Relaxed structures: amorphous Sb22Ge10Se68

A learned potential made each cell by melting and quenching, and DFT then relaxed it at 0 K.

A cell of the glass, with its volume free (10 Ge, 22 Sb and 68 Se atoms), relaxed in r2SCAN+rVV10:
100
Lattice="14.6221 0 0 0 14.6221 0 0 0 14.6221" pbc="T T T"
Se 0.3 14.612 0.336
Sb 8.346 5.8 0.447
Sb 14.087 12.179 0.351
Ge 8.409 9.263 0.576
Se 3.786 8.31 0.809
Se 4.416 0.466 1.396
Sb 11.464 3.203 1.607
Se 7.562 3.729 1.7
Se 8.803 11.274 1.737
Se 4.858 12.784 1.946
Se 7.44 7.683 2.068
Se 13.98 2.99 2.188
Se 0.444 7.944 2.322
Se 3.405 3.979 2.367
Se 11.534 14.218 2.415
Se 11.085 5.519 2.744
Sb 14.064 0.417 2.797
Ge 2.644 8.463 2.882
Se 0.014 11.737 2.915
Se 12.613 10.588 3.375
Sb 5.701 4.417 3.58
Se 6.3 1.853 3.949
Se 3.296 10.565 3.912
Sb 8.11 10.374 4.121
Ge 11.531 12.624 4.168
Se 2.096 1.144 4.546
Sb 2.219 3.835 4.674
Se 3.318 7.08 4.741
Se 10.048 8.698 4.816
Se 10.102 2.24 4.859
Se 9.313 12.458 5.117
Sb 10.751 4.76 5.226
Se 13.427 3.756 5.401
Se 4.674 12.997 5.503
Ge 7.877 2.625 5.581
Se 7.947 4.988 5.713
Ge 3.358 9.204 5.829
Se 13.021 0.95 5.888
Sb 13.52 7.402 6.003
Se 0.003 9.8 5.969
Se 12.737 13.141 6.149
Se 4.28 3.959 6.263
Se 6.469 7.593 6.303
Ge 0.731 0.872 6.494
Sb 4.77 1.193 6.461
Se 6.278 11.777 6.56
Sb 10.758 9.921 7.008
Se 5.35 9.485 7.25
Se 7.179 1.417 7.469
Se 1.764 9.667 7.515
Se 1.193 13.365 7.461
Se 0.646 6.335 7.582
Sb 13.752 4.223 7.903
Se 1.257 2.632 8.011
Se 11.843 7.751 7.991
Se 10.741 0.7 8.315
Sb 8.122 7.279 8.335
Se 10.242 2.997 8.365
Se 8.555 9.838 8.465
Se 4.37 0.66 9.142
Ge 2.506 13.899 9.389
Se 6.14 7.429 10.031
Se 9.412 14.613 10.135
Se 3.51 11.924 10.299
Sb 13.719 1.474 10.384
Se 11.129 3.453 10.501
Se 6.749 3.54 10.716
Se 3.426 5.315 10.667
Se 10.692 9.829 10.776
Sb 2.642 2.901 11.021
Sb 1.072 6.431 11.144
Se 1.068 14.494 11.229
Sb 1.385 10.865 11.369
Ge 7.068 5.781 11.46
Se 9.416 6.231 11.499
Se 0.147 3.548 11.607
Ge 10.358 1.494 11.731
Se 2.701 8.645 11.722
Se 12.777 7.024 11.769
Se 12.704 10.065 11.979
Se 12.481 12.496 12.111
Se 6.025 0.172 12.319
Ge 9.455 8.48 12.338
Se 12.479 0.891 12.613
Se 8.839 12.522 12.605
Se 7.296 9.225 13.085
Sb 6.425 2.769 13.21
Sb 3.592 0.013 13.59
Se 9.066 1.92 13.645
Se 3.401 2.65 13.564
Se 6.075 5.751 13.617
Se 1.18 5.772 13.739
Se 10.88 12.544 13.835
Se 11.751 4.32 13.903
Se 1.793 11.491 13.908
Sb 13.136 6.457 14.182
Sb 1.41 8.409 14.408
Se 10.573 8.561 14.436
Se 5.472 11.972 14.439
Sb 7.429 13.797 14.351

A cell of the glass, with its volume free (10 Ge, 22 Sb and 68 Se atoms), relaxed in r2SCAN+rVV10:
100
Lattice="14.4488 0 0 0 14.4488 0 0 0 14.4488" pbc="T T T"
Ge 1.112 8.644 0.004
Se 9.882 11.613 0.063
Se 8.679 0.246 0.156
Sb 8.888 7.872 0.401
Se 10.903 9.535 0.572
Se 4.527 5.625 0.915
Se 6.935 9.585 0.865
Se 1.003 6.458 0.953
Se 4.722 12.431 1.184
Se 6.66 4.882 1.533
Sb 10.539 1.537 1.696
Se 0.118 9.992 1.703
Se 2.565 13.234 1.818
Se 2.09 2.826 2.131
Se 6.652 1.434 2.375
Se 14.156 0.135 2.632
Se 12.755 3.563 2.596
Sb 2.983 5.093 3.043
Ge 6.744 9.097 3.144
Se 3.288 9.481 3.112
Se 12.205 7.305 3.237
Se 11.928 14.105 3.178
Sb 0.28 7.889 3.266
Se 9.05 13.304 3.603
Se 9.164 4.103 3.701
Se 8.596 7.771 3.719
Sb 4.358 1.322 3.808
Se 4.836 7.876 3.941
Sb 0.203 2.382 4.033
Sb 6.996 5.604 4.008
Se 6.548 11.23 4.164
Ge 7.674 0.709 4.315
Sb 4.013 11.549 4.561
Sb 12.404 5.139 4.694
Se 4.528 3.764 4.808
Se 0.559 4.857 5.168
Se 9.163 2.402 5.318
Se 0.221 10.098 5.369
Se 11.63 10.816 5.492
Se 1.223 13.432 5.474
Se 5.882 0.182 5.765
Se 2.083 1.151 5.833
Sb 9.463 12.002 5.861
Se 12.794 1.973 6.174
Sb 12.58 13.645 6.303
Sb 2.649 8.276 6.468
Sb 10.18 7.745 6.708
Se 3.994 10.5 6.939
Se 7.769 10.306 7.051
Se 10.095 13.988 7.31
Se 4.682 6.834 7.398
Se 12.623 7.228 7.4
Sb 7.592 4.345 7.597
Se 10.065 5.274 7.648
Sb 13.712 9.537 7.698
Sb 1.394 12.25 7.871
Se 4.816 2.985 8.285
Sb 14.166 2.115 8.464
Sb 3.129 5.084 8.514
Se 9.205 9.331 8.602
Se 1.411 8.278 8.707
Se 14.332 4.74 8.817
Se 13.582 13.399 8.754
Sb 5.35 13.037 8.903
Se 8.272 2.256 9.046
Se 2.899 13.967 9.001
Se 7.513 6.07 9.567
Se 11.912 2.311 9.775
Ge 6.155 2.154 10.077
Se 5.273 10.78 10.275
Ge 12.746 4.412 10.529
Se 2.664 2.27 10.687
Se 3.436 6.041 10.925
Se 11.226 6.19 10.921
Se 5.943 -0.001 11.015
Se 11.484 10.313 11.004
Ge 5.789 5.797 11.103
Se 10.331 13.785 11.184
Sb 14.033 10.708 11.37
Se 0.77 1.051 11.511
Se 9.548 3.096 12.065
Se 6.009 3.556 12.119
Se 8.441 8.166 12.292
Se 6.09 11.285 12.4
Se 14.247 8.344 12.518
Se 2.483 12.7 12.51
Ge 11.203 12.065 12.578
Se 13.796 4.386 12.668
Se 6.222 7.445 12.742
Ge 10.165 0.917 12.92
Sb 3.361 3.294 13.028
Se 13.475 12.447 13.21
Sb 11.901 5.975 13.418
Ge 4.031 11.292 13.625
Se 0.934 1.609 13.809
Se 3.393 9.004 13.817
Se 4.622 1.229 14.094
Se 9.909 4.274 14.059
Se 12.161 1.151 14.177
Ge 2.642 14.411 14.191

A cell of the glass, with its volume free (10 Ge, 22 Sb and 68 Se atoms), relaxed in r2SCAN+rVV10:
100
Lattice="14.5767 0 0 0 14.5767 0 0 0 14.5767" pbc="T T T"
Se 12.539 11.921 0.047
Sb 1.894 0.134 0.219
Se 11.453 4.804 0.363
Se 2.024 7.828 0.581
Ge 3.963 11.555 0.79
Sb 11.839 9.591 1.027
Sb 14.061 3.192 1.148
Sb 8.531 7.917 1.502
Se 9.393 10.344 1.474
Se 4.734 13.678 1.646
Se 8.027 4.605 1.872
Se 9.694 0.913 2.027
Se 1.971 2.44 1.981
Se 4.214 5.378 2.093
Se 3.712 7.815 2.233
Se 0.5 13.511 2.308
Se 13.797 5.543 2.424
Ge 10.33 5.059 2.457
Se 5.374 2.403 2.744
Se 3.069 10.685 2.778
Se 10.521 7.316 3.103
Se 12.885 10.601 3.23
Se 6.7 8.094 3.354
Ge 1.115 0.813 3.538
Se 6.984 11.433 3.54
Sb 7.885 2.047 3.632
Sb 6.258 5.545 3.763
Sb 0.757 8.104 3.785
Sb 4.642 12.586 4.019
Se 10.898 3.711 4.325
Sb 12.386 14.205 4.283
Se 13.738 1.857 4.369
Se 0.552 5.577 4.416
Se 13.097 8.89 4.826
Se 6.926 14.501 4.863
Sb 4.103 2.59 5.057
Se 2.703 0.325 5.217
Se 2.446 9.153 5.68
Ge 7.311 10.814 5.782
Se 9.545 9.947 5.921
Se 10.756 0.779 6.004
Se 13.805 12.828 6.043
Sb 11.046 5.593 6.138
Se 8.435 5.905 6.2
Se 4.747 5.618 6.301
Se 6.079 1.518 6.398
Se 6.159 8.884 6.673
Se 2.521 6.029 6.84
Ge 8.408 8.139 6.978
Se 10.039 13.355 6.993
Se 6.683 12.534 7.29
Se 1.121 9.603 7.506
Se 14.53 3.282 7.568
Ge 12.227 12.812 7.798
Se 10.838 3.875 8.062
Se 3.563 2.5 8.399
Ge 1.978 4.204 8.404
Sb 4.867 11.075 8.479
Se 13.356 6.656 8.724
Se 12.281 10.668 8.824
Se 3.589 13.419 8.931
Ge 12.954 4.28 9.039
Se 9.281 7.995 9.178
Se 0.392 0.258 9.29
Sb 1.989 7.703 9.258
Se 6.474 5.101 9.396
Sb 9.739 10.551 9.522
Se 12.661 14.497 9.472
Se 4.427 8.05 9.601
Sb 1.349 12.452 9.706
Se 6.494 1.518 10.531
Se 1.867 5.237 10.526
Sb 4.755 3.438 10.634
Se 12.318 7.58 10.617
Se 6.336 11.162 10.587
Se 12.745 3.448 11.212
Se 0.948 9.111 11.27
Ge 7.255 5.77 11.493
Se 9.608 5.436 11.722
Se 2.967 12.501 11.831
Sb 0.649 2.673 11.929
Sb 4.658 9.621 11.936
Se 10.149 10.003 12.046
Se 14.082 7.519 12.161
Se 6.93 8.049 12.321
Sb 5.495 0.199 12.535
Sb 10.988 12.399 12.608
Se 10.401 1.547 12.818
Se 3.542 1.828 13.01
Se 6.122 4.563 13.218
Se 3.31 7.056 13.293
Se 14.262 0.743 13.476
Sb 9.317 3.761 13.687
Se 8.66 12.823 13.698
Se 0.734 4.45 13.832
Se 1.973 11.836 13.957
Ge 8.916 0.479 14.372
Se 6.798 1.472 14.427
Se 5.762 10.441 14.391
Sb 5.622 6.85 14.482

A cell of the glass, with its volume free (10 Ge, 22 Sb and 68 Se atoms), relaxed in r2SCAN+rVV10:
100
Lattice="14.5476 0 0 0 14.5476 0 0 0 14.5476" pbc="T T T"
Sb 4.036 2.093 0.288
Se 5.511 4.356 0.25
Sb 9.554 12.767 0.527
Se 13.745 5.42 0.743
Sb 13.473 8.013 0.752
Se 1.023 2.475 0.938
Se 6.578 8.817 0.924
Se 1.504 7.978 1.023
Sb 5.153 12.726 0.994
Se 6.326 0.585 1.214
Se 9.759 5.455 1.294
Se 14.031 11.278 1.556
Sb 1.059 14.439 1.561
Se 11.306 13.724 2.169
Sb 1.674 10.149 2.449
Se 7.898 12.216 2.379
Se 5.521 9.502 2.95
Se 8.953 1.949 2.987
Sb 12.033 10.666 3.108
Se 3.698 3.983 3.304
Se 12.882 8.142 3.282
Se 4.229 12.883 3.442
Se 3.482 0.554 3.474
Se 11.726 4.26 3.758
Se 4.531 7.599 3.807
Sb 9.44 14.042 4.081
Sb 5.526 2.252 4.173
Se 8.302 8.566 4.318
Se 0.53 5.72 4.633
Se 0.852 9.049 4.632
Se 7.438 4.551 4.715
Se 0.428 2.012 4.756
Ge 10.265 2.704 4.781
Se 0.342 12.869 4.985
Ge 13.617 3.915 5.115
Sb 6.478 6.886 5.442
Se 10.048 7.441 5.395
Se 12.819 11.83 5.356
Se 11.287 0.708 5.537
Sb 2.281 3.796 5.466
Se 7.273 14.482 5.613
Sb 7.11 11.857 5.674
Se 9.723 11.865 5.65
Se 2.706 9.85 5.948
Se 4.461 2.008 6.547
Se 8.837 3.601 6.542
Se 4.269 6.025 6.738
Ge 1.598 11.805 6.727
Se 13.393 8.142 7.179
Se 13.042 4.155 7.4
Se 3.34 13.3 7.389
Sb 0.288 6.036 7.691
Ge 9.483 7.985 7.651
Se 7.143 7.614 7.839
Sb 5.331 4.021 8.039
Se 10.552 1.976 8.276
Se 6.989 11.609 8.255
Se 14.449 1.091 8.366
Se 10.472 10.03 8.359
Sb 4.423 11.202 8.613
Se 0.148 11.398 8.567
Sb 8.916 14.405 8.612
Se 6.597 0.868 9.092
Se 10.452 6.415 9.114
Se 3.047 3.743 9.312
Sb 12.288 8.206 9.521
Se 2.616 7.68 9.844
Sb 0.693 13.613 9.857
Se 13.823 5.806 10.25
Ge 13.174 1.446 10.341
Se 11.238 2.819 10.367
Se 5.634 8.971 10.597
Ge 3.436 5.611 10.739
Se 4.195 12.506 10.842
Se 7.913 8.456 10.93
Sb 8.916 10.898 10.923
Se 12.814 13.713 10.919
Se 5.784 5.641 11.079
Se 9.467 14.169 11.185
Sb 7.04 0.464 11.681
Sb 0.79 7.361 11.692
Se 0.191 2.534 11.793
Se 8.005 2.918 12.024
Ge 5.243 10.786 12.093
Se 4.171 2.121 12.232
Se 11.042 5.928 12.459
Se 10.885 9.98 12.466
Ge 5.885 3.762 12.55
Se 2.255 5.524 12.787
Se 7.262 11.539 13.002
Se 3.611 9.993 13.643
Sb 8.93 6.754 13.726
Ge 13.896 1.844 13.874
Se 4.798 8.028 14.214
Se 13.825 14.051 14.209
Se 11.657 2.445 14.404
Se 9.937 9.15 14.426
Se 2.937 13.771 14.362
Se 8.311 0.533 14.459
Ge 11.613 4.821 14.494

A cell of the glass, with its volume free (10 Ge, 22 Sb and 68 Se atoms), relaxed in r2SCAN+rVV10:
100
Lattice="14.559 0 0 0 14.559 0 0 0 14.559" pbc="T T T"
Se 6.269 4.603 0.26
Se 4.779 10.66 0.28
Se 7.574 13.023 0.45
Sb 14.545 8.876 0.6
Se 2.977 3.084 0.902
Se 14.388 13.418 0.91
Se 3.981 14.528 1.085
Ge 5.332 12.593 1.38
Se 14.007 2.112 1.497
Se 7.861 1.397 1.745
Se 10.277 4.385 1.898
Se 14.473 6.545 1.859
Se 11.103 14.344 2.231
Sb 5.678 7.823 2.4
Se 1.622 9.771 2.395
Sb 9.532 6.807 2.478
Se 3.541 6.339 2.682
Se 8.288 10.005 2.784
Sb 8.682 13.802 2.922
Sb 12.277 12.109 2.957
Sb 1.32 13.499 3.069
Se 0.938 1.598 3.216
Se 5.17 2.798 3.584
Se 7.282 6.251 3.75
Se 5.509 12.774 3.747
Se 12.632 8.647 3.764
Sb 7.741 2.878 3.92
Sb 0.653 7.899 3.932
Ge 6.613 10.703 4.252
Se 4.922 9.09 4.528
Sb 4.45 5.023 4.746
Se 13.969 12.978 4.71
Sb 13.182 4.346 5.015
Se 2.03 4.052 5.115
Se 10.707 11.902 5.072
Se 10.714 5.038 5.367
Se 7.832 0.774 5.544
Ge 11.684 9.828 5.585
Se 10.2 1.151 5.847
Se 3.477 1.109 5.891
Se 9.949 8.261 6.043
Se 7.415 11.492 6.385
Se 12.876 2.297 6.569
Se 13.911 6.015 6.927
Se 1.331 0.998 6.975
Se 7.727 4.73 7
Ge 1.605 5.337 7.072
Se 3.161 7.121 7.156
Sb 10.449 3.258 7.296
Ge 8.596 9.637 7.333
Se 13.33 10.144 7.295
Se 4.003 10.831 7.362
Se 4.805 14.429 7.35
Se 5.634 3.83 7.454
Se 1.263 13.314 7.808
Se 1.935 10.415 8.342
Se 7.01 8.187 8.413
Sb 4.335 5.666 9.043
Sb 7.676 1.715 9.135
Se 2.21 4.163 9.051
Se 9.821 10.657 9.104
Se 10.268 6.444 9.233
Ge 12.016 9.736 9.22
Se 7.968 13.72 9.167
Sb 3.026 14.508 9.331
Sb 5.725 10.805 9.417
Se 12.469 1.36 9.995
Se 12.577 3.702 10.09
Se 12.168 7.51 10.089
Se 5.3 2.178 10.321
Sb 8.56 7.855 10.564
Se 4.49 8.909 10.728
Se 4.318 12.697 10.698
Sb 2.234 10.128 11.046
Se 12.811 10.874 11.165
Se 7.315 5.67 11.26
Se 8.821 2.425 11.389
Se 1.079 7.803 11.502
Ge 10.791 1.146 11.666
Se 7.698 11.027 11.817
Sb 7.831 13.591 11.783
Se 10.414 13.487 12.241
Se 3.71 5.228 12.272
Ge 12.795 4.014 12.47
Se 5.253 1.485 12.6
Se 1.262 0.745 12.664
Se 11.51 9.501 12.754
Se 0.502 4.408 13.013
Se 11.722 5.985 13.174
Sb 5.834 6.589 13.192
Sb 2.993 13.503 13.447
Se 11.749 2.206 13.619
Se 2.034 8.247 13.619
Ge 4.485 3.509 13.685
Sb 9.578 4.719 13.96
Se 1.043 11.84 14.231
Ge 1.034 2.476 14.275
Se 8.684 7.171 14.55
Sb 7.808 10.43 14.484
Se 10.621 10.778 14.487

A cell of the glass, with its volume free (10 Ge, 22 Sb and 68 Se atoms), relaxed in r2SCAN+rVV10:
100
Lattice="14.5375 0 0 0 14.5375 0 0 0 14.5375" pbc="T T T"
Ge 11.657 6.945 -0.001
Se 10.667 1.661 0.167
Ge 3.65 7.39 0.202
Se 7.344 3.793 0.579
Se 7.192 9.971 0.639
Se 12.603 4.843 0.688
Sb 1.6 2.999 0.822
Ge 7.468 7.621 0.819
Se 2.934 0.749 1.021
Se 11.537 10.369 1.159
Se 1.853 11.597 1.538
Se 12.703 8.353 1.597
Se 13.609 13.896 1.655
Sb 9.528 3.318 1.866
Se 3.759 3.966 1.914
Se 5.92 13.169 1.997
Se 3.629 7.904 2.503
Se 10.162 14.1 2.825
Sb 6.008 10.73 2.873
Se 7.599 6.658 3.021
Sb 12.722 1.391 3.093
Ge 3.027 5.744 3.323
Se 8.647 1.312 3.37
Se 0.645 5.915 3.362
Se 9.875 6.342 3.497
Sb 0.655 12.927 3.496
Se 0.667 2.126 3.761
Se 13.953 10.656 3.914
Sb 4.535 14.306 3.953
Se 8.24 11.025 4.188
Se 5.748 2.231 4.384
Se 10.577 8.337 4.61
Ge 14.404 4.166 4.784
Se 12.143 4.231 4.939
Se 10.889 13.282 4.867
Se 12.909 0 5.294
Se 4.204 5.507 5.331
Se 5.536 8.473 5.301
Sb 3.33 2.978 5.62
Sb 13.606 8.079 5.822
Se 5.754 12.968 5.775
Ge 7.483 9.627 5.917
Se 13.127 10.632 6.149
Se 7.505 4.934 6.31
Se 2.371 0.221 6.355
Se 1.661 8.122 6.375
Ge 6.553 2.735 6.64
Se 9.387 8.362 6.621
Se 1.016 4.107 6.945
Ge 3.888 13.256 7.217
Se 2.655 11.264 7.298
Sb 10.267 1.638 7.393
Se 9.46 4.84 7.548
Sb 4.375 9.229 7.63
Se 7.772 1.133 7.84
Se 4.574 2.912 7.901
Se 6.668 10.482 7.983
Se 10.868 13.686 8.063
Se 13.13 7.096 8.236
Sb 1.123 6.522 8.301
Sb 12.971 3.388 8.596
Se 14.038 1.026 9.063
Se 5.43 6.538 9.281
Se 4.861 13.709 9.453
Se 10.786 2.545 9.831
Sb 8.452 12.426 9.777
Se 8.823 5.102 9.87
Se 7.633 7.11 9.912
Se 2.822 0.82 10.294
Se 10.752 11.333 10.277
Se 4.723 10.068 10.491
Sb 11.946 13.838 10.456
Sb 3.045 12.146 10.648
Se 14.064 12.169 10.636
Se 14.208 4.477 10.692
Se 1.027 8.919 10.891
Se 8.921 0.145 11.048
Se 3.98 6.317 11.133
Sb 0.714 2.17 11.217
Se 5.957 3.044 11.328
Ge 3.265 8.576 11.56
Se 7.228 11.583 12.002
Se 12.612 7.537 12.427
Sb 4.31 1.4 12.497
Se 13.453 11.527 12.846
Sb 7.987 2.548 12.883
Se 2.625 3.445 12.881
Ge 8.34 13.402 12.976
Sb 10.952 10.484 13.052
Se 3.859 12.717 13.064
Se 13.704 1.461 13.201
Sb 11.908 3.385 13.177
Sb 0.272 8.671 13.443
Se 3.409 9.527 13.762
Se 1.715 6.316 13.883
Se 9.343 7.096 13.86
Se 5.764 6.467 14.063
Se 10.316 12.812 14.125
Se 7.115 0.482 14.216
Sb 1.572 13.439 14.268
